Relaxed structures from a DFT study of these cases:
- Pt in place of one Cu atom in the top plane of the Cu(100) surface
- Pt in place of one Cu atom 1.8 Å below the Cu(100) surface
- Pt in place of one Cu atom 3.6 Å below the Cu(100) surface
- Pt in place of one Cu atom 5.4 Å below the Cu(100) surface

They can include metastable forms, forms that only their symmetry keeps from distorting, and reference structures, such as a clean host or a free molecule. Many lattices were held, and may come from another functional. Learned potentials proposed many of the starting structures, and made any amorphous part.

A slab (62 Cu and 1 Pt atoms), relaxed in rev-vdW-DF2 with the first 18 atoms held:
63
Lattice="7.6515 0 0 0 7.6515 0 0 0 24.3" pbc="T T F"
Cu 1.275 1.275 5.5
Cu 3.826 1.275 5.5
Cu 6.376 1.275 5.5
Cu 1.275 3.826 5.5
Cu 3.826 3.826 5.5
Cu 6.376 3.826 5.5
Cu 1.275 6.376 5.5
Cu 3.826 6.376 5.5
Cu 6.376 6.376 5.5
Cu 0 0 7.303
Cu 2.55 0 7.303
Cu 5.101 0 7.303
Cu 0 2.55 7.303
Cu 2.55 2.55 7.303
Cu 5.101 2.55 7.303
Cu 0 5.101 7.303
Cu 2.55 5.101 7.303
Cu 5.101 5.101 7.303
Cu 1.277 1.277 9.11
Cu 3.824 1.277 9.111
Cu 6.376 1.276 9.109
Cu 1.277 3.825 9.111
Cu 3.825 3.825 9.112
Cu 6.375 3.826 9.11
Cu 1.276 6.376 9.109
Cu 3.826 6.376 9.11
Cu 6.376 6.376 9.109
Cu 0.001 0.001 10.919
Cu 2.55 0 10.92
Cu 5.101 0.001 10.92
Cu 0 2.55 10.92
Cu 2.55 2.551 10.924
Cu 5.102 2.551 10.92
Cu 0.001 5.102 10.92
Cu 2.55 5.103 10.92
Cu 5.101 5.101 10.92
Cu 1.275 1.276 12.733
Cu 3.826 1.276 12.732
Cu 6.376 1.276 12.728
Cu 1.275 3.827 12.732
Cu 3.827 3.827 12.732
Cu 6.376 3.826 12.728
Cu 1.275 6.377 12.728
Cu 3.826 6.377 12.728
Cu 6.377 6.377 12.721
Cu 0.01 0.011 14.528
Cu 5.093 0.01 14.527
Cu 2.55 2.551 14.542
Cu 5.105 2.551 14.545
Cu 7.648 2.55 14.546
Cu 0.01 5.093 14.527
Cu 2.55 5.106 14.544
Cu 5.094 5.094 14.526
Cu 2.549 7.649 14.546
Cu 1.279 1.281 16.302
Cu 3.822 1.281 16.3
Cu 6.375 1.301 16.329
Cu 1.28 3.824 16.3
Cu 3.823 3.824 16.299
Cu 6.376 3.795 16.329
Cu 1.301 6.377 16.329
Cu 3.795 6.377 16.328
Pt 6.375 6.374 16.371

A slab (62 Cu and 1 Pt atoms), relaxed in rev-vdW-DF2 with the first 18 atoms held:
63
Lattice="7.6515 0 0 0 7.6515 0 0 0 24.3" pbc="T T F"
Cu 1.275 1.275 5.5
Cu 3.826 1.275 5.5
Cu 6.376 1.275 5.5
Cu 1.275 3.826 5.5
Cu 3.826 3.826 5.5
Cu 6.376 3.826 5.5
Cu 1.275 6.376 5.5
Cu 3.826 6.376 5.5
Cu 6.376 6.376 5.5
Cu 0 0 7.303
Cu 2.55 0 7.303
Cu 5.101 0 7.303
Cu 0 2.55 7.303
Cu 2.55 2.55 7.303
Cu 5.101 2.55 7.303
Cu 0 5.101 7.303
Cu 2.55 5.101 7.303
Cu 5.101 5.101 7.303
Cu 1.275 1.276 9.107
Cu 3.826 1.278 9.107
Cu 6.376 1.276 9.107
Cu 1.275 3.824 9.108
Cu 3.826 3.821 9.108
Cu 6.376 3.824 9.108
Cu 1.275 6.375 9.114
Cu 3.826 6.374 9.112
Cu 6.377 6.375 9.114
Cu 0 0.01 10.92
Cu 2.553 0.01 10.917
Cu 5.098 0.01 10.917
Cu 0 2.547 10.918
Cu 2.551 2.546 10.921
Cu 5.101 2.546 10.921
Cu 0 5.086 10.921
Cu 2.553 5.085 10.918
Cu 5.098 5.085 10.918
Cu 1.28 1.298 12.745
Cu 6.371 1.298 12.745
Cu 1.28 3.789 12.745
Cu 6.371 3.789 12.745
Cu 1.284 6.371 12.687
Cu 3.826 6.369 12.7
Cu 6.367 6.371 12.687
Cu 3.826 1.296 12.754
Cu 3.825 3.788 12.754
Cu 0 5.093 14.432
Cu 0 7.647 14.434
Cu 2.554 5.109 14.479
Cu 5.097 5.109 14.479
Cu 2.554 7.627 14.48
Cu 5.097 7.627 14.48
Cu -0.001 2.542 14.678
Cu 2.545 2.541 14.682
Cu 5.105 2.541 14.682
Cu 1.276 1.046 16.335
Cu 3.825 1.048 16.324
Cu 6.374 1.047 16.335
Cu 1.276 4.038 16.332
Cu 3.825 4.035 16.322
Cu 6.374 4.038 16.332
Cu 2.572 6.367 16.628
Cu 5.076 6.367 16.628
Pt 7.65 6.367 16.606

A slab (62 Cu and 1 Pt atoms), relaxed in rev-vdW-DF2 with the first 18 atoms held:
63
Lattice="7.6515 0 0 0 7.6515 0 0 0 24.3" pbc="T T F"
Cu 1.275 1.275 5.5
Cu 3.826 1.275 5.5
Cu 6.376 1.275 5.5
Cu 1.275 3.826 5.5
Cu 3.826 3.826 5.5
Cu 6.376 3.826 5.5
Cu 1.275 6.376 5.5
Cu 3.826 6.376 5.5
Cu 6.376 6.376 5.5
Cu 0 0 7.303
Cu 2.55 0 7.303
Cu 5.101 0 7.303
Cu 0 2.55 7.303
Cu 2.55 2.55 7.303
Cu 5.101 2.55 7.303
Cu 0 5.101 7.303
Cu 2.55 5.101 7.303
Cu 5.101 5.101 7.303
Cu 1.277 1.278 9.11
Cu 3.826 1.276 9.108
Cu 6.374 1.278 9.11
Cu 1.275 3.826 9.108
Cu 3.826 3.826 9.112
Cu 6.376 3.826 9.108
Cu 1.277 6.374 9.111
Cu 3.826 6.376 9.108
Cu 6.374 6.374 9.11
Cu 0 0.001 10.918
Cu 2.55 0.001 10.919
Cu 5.101 0 10.919
Cu 0 2.551 10.919
Cu 2.551 2.552 10.921
Cu 5.1 2.552 10.921
Cu 0 5.102 10.919
Cu 2.551 5.101 10.921
Cu 5.1 5.1 10.921
Cu 1.289 1.29 12.719
Cu 3.825 1.278 12.734
Cu 6.361 1.29 12.719
Cu 1.277 3.827 12.734
Cu 3.825 3.826 12.74
Cu 6.374 3.826 12.734
Cu 1.289 6.363 12.719
Cu 3.825 6.375 12.734
Cu 6.362 6.363 12.719
Cu 2.584 0.001 14.56
Cu 5.066 0.001 14.56
Pt 7.65 0.001 14.59
Cu 2.555 2.557 14.555
Cu 5.095 2.557 14.555
Cu 7.651 2.586 14.56
Cu 0 5.068 14.56
Cu 2.556 5.097 14.554
Cu 5.095 5.096 14.554
Cu 3.825 1.288 16.335
Cu 1.287 3.828 16.335
Cu 3.825 3.827 16.331
Cu 6.363 3.826 16.335
Cu 3.826 6.365 16.335
Cu 1.313 1.317 16.358
Cu 6.336 1.315 16.358
Cu 1.315 6.339 16.358
Cu 6.337 6.337 16.358

A slab (62 Cu and 1 Pt atoms), relaxed in rev-vdW-DF2 with the first 18 atoms held:
63
Lattice="7.6515 0 0 0 7.6515 0 0 0 24.3" pbc="T T F"
Cu 1.275 1.275 5.5
Cu 3.826 1.275 5.5
Cu 6.376 1.275 5.5
Cu 1.275 3.826 5.5
Cu 3.826 3.826 5.5
Cu 6.376 3.826 5.5
Cu 1.275 6.376 5.5
Cu 3.826 6.376 5.5
Cu 6.376 6.376 5.5
Cu 0 0 7.303
Cu 2.55 0 7.303
Cu 5.101 0 7.303
Cu 0 2.55 7.303
Cu 2.55 2.55 7.303
Cu 5.101 2.55 7.303
Cu 0 5.101 7.303
Cu 2.55 5.101 7.303
Cu 5.101 5.101 7.303
Cu 1.276 1.276 9.108
Cu 3.83 1.276 9.108
Cu 6.372 1.276 9.107
Cu 1.276 3.83 9.108
Cu 3.828 3.828 9.109
Cu 6.374 3.828 9.109
Cu 1.276 6.372 9.107
Cu 3.828 6.374 9.109
Cu 6.374 6.374 9.108
Cu 2.568 2.569 10.902
Cu 5.101 2.556 10.925
Cu 7.631 2.569 10.901
Cu 2.556 5.101 10.925
Cu 5.101 5.101 10.93
Cu 7.645 5.101 10.925
Cu 2.569 7.632 10.901
Cu 5.101 7.646 10.925
Cu 7.632 7.632 10.9
Pt 1.275 1.275 12.744
Cu 3.863 1.275 12.749
Cu 6.342 1.276 12.748
Cu 1.275 3.863 12.749
Cu 1.275 6.342 12.749
Cu 3.828 3.829 12.751
Cu 6.372 3.829 12.751
Cu 3.829 6.372 12.751
Cu 6.373 6.373 12.75
Cu 2.564 2.565 14.598
Cu 5.101 2.551 14.573
Cu 7.634 2.565 14.598
Cu 2.55 5.101 14.573
Cu 5.101 5.101 14.568
Cu 7.65 5.101 14.573
Cu 2.565 7.634 14.599
Cu 7.634 7.634 14.599
Cu 5.101 7.65 14.573
Cu 1.274 1.275 16.346
Cu 3.825 1.276 16.337
Cu 6.375 1.275 16.338
Cu 1.275 3.825 16.337
Cu 3.832 3.833 16.333
Cu 6.369 3.832 16.334
Cu 1.275 6.376 16.338
Cu 3.832 6.37 16.334
Cu 6.369 6.369 16.335

A slab (62 Cu and 1 Pt atoms), relaxed in rev-vdW-DF2 with the first 18 atoms held:
63
Lattice="7.6515 0 0 0 7.6515 0 0 0 24.3" pbc="T T F"
Cu 1.275 1.275 5.5
Cu 3.826 1.275 5.5
Cu 6.376 1.275 5.5
Cu 1.275 3.826 5.5
Cu 3.826 3.826 5.5
Cu 6.376 3.826 5.5
Cu 1.275 6.376 5.5
Cu 3.826 6.376 5.5
Cu 6.376 6.376 5.5
Cu 0 0 7.303
Cu 2.55 0 7.303
Cu 5.101 0 7.303
Cu 0 2.55 7.303
Cu 2.55 2.55 7.303
Cu 5.101 2.55 7.303
Cu 0 5.101 7.303
Cu 2.55 5.101 7.303
Cu 5.101 5.101 7.303
Cu 1.294 1.294 9.093
Cu 3.826 1.281 9.117
Cu 6.358 1.294 9.093
Cu 1.281 3.826 9.117
Cu 3.826 3.826 9.12
Cu 6.371 3.826 9.117
Cu 1.294 6.358 9.093
Cu 3.826 6.371 9.117
Cu 6.358 6.358 9.093
Pt 0 0 10.942
Cu 2.585 0 10.939
Cu 5.068 0 10.939
Cu 0 2.585 10.939
Cu 2.552 2.553 10.94
Cu 5.099 2.553 10.94
Cu 0 5.068 10.939
Cu 2.552 5.099 10.94
Cu 5.099 5.099 10.94
Cu 1.294 1.295 12.788
Cu 3.826 1.281 12.764
Cu 6.357 1.295 12.788
Cu 1.281 3.826 12.764
Cu 3.826 3.826 12.763
Cu 6.37 3.826 12.764
Cu 1.294 6.357 12.788
Cu 3.826 6.371 12.764
Cu 6.357 6.357 12.788
Cu 0 0.001 14.579
Cu 2.554 0.001 14.581
Cu 5.098 0.001 14.58
Cu -0.001 2.554 14.581
Cu 2.55 2.551 14.582
Cu 5.101 2.55 14.582
Cu 0 5.098 14.58
Cu 2.55 5.102 14.582
Cu 5.102 5.102 14.582
Cu 1.274 1.275 16.334
Cu 3.825 1.276 16.338
Cu 6.377 1.275 16.334
Cu 1.275 3.827 16.338
Cu 3.825 3.827 16.327
Cu 6.376 3.827 16.338
Cu 1.275 6.378 16.334
Cu 3.827 6.377 16.338
Cu 6.378 6.378 16.334
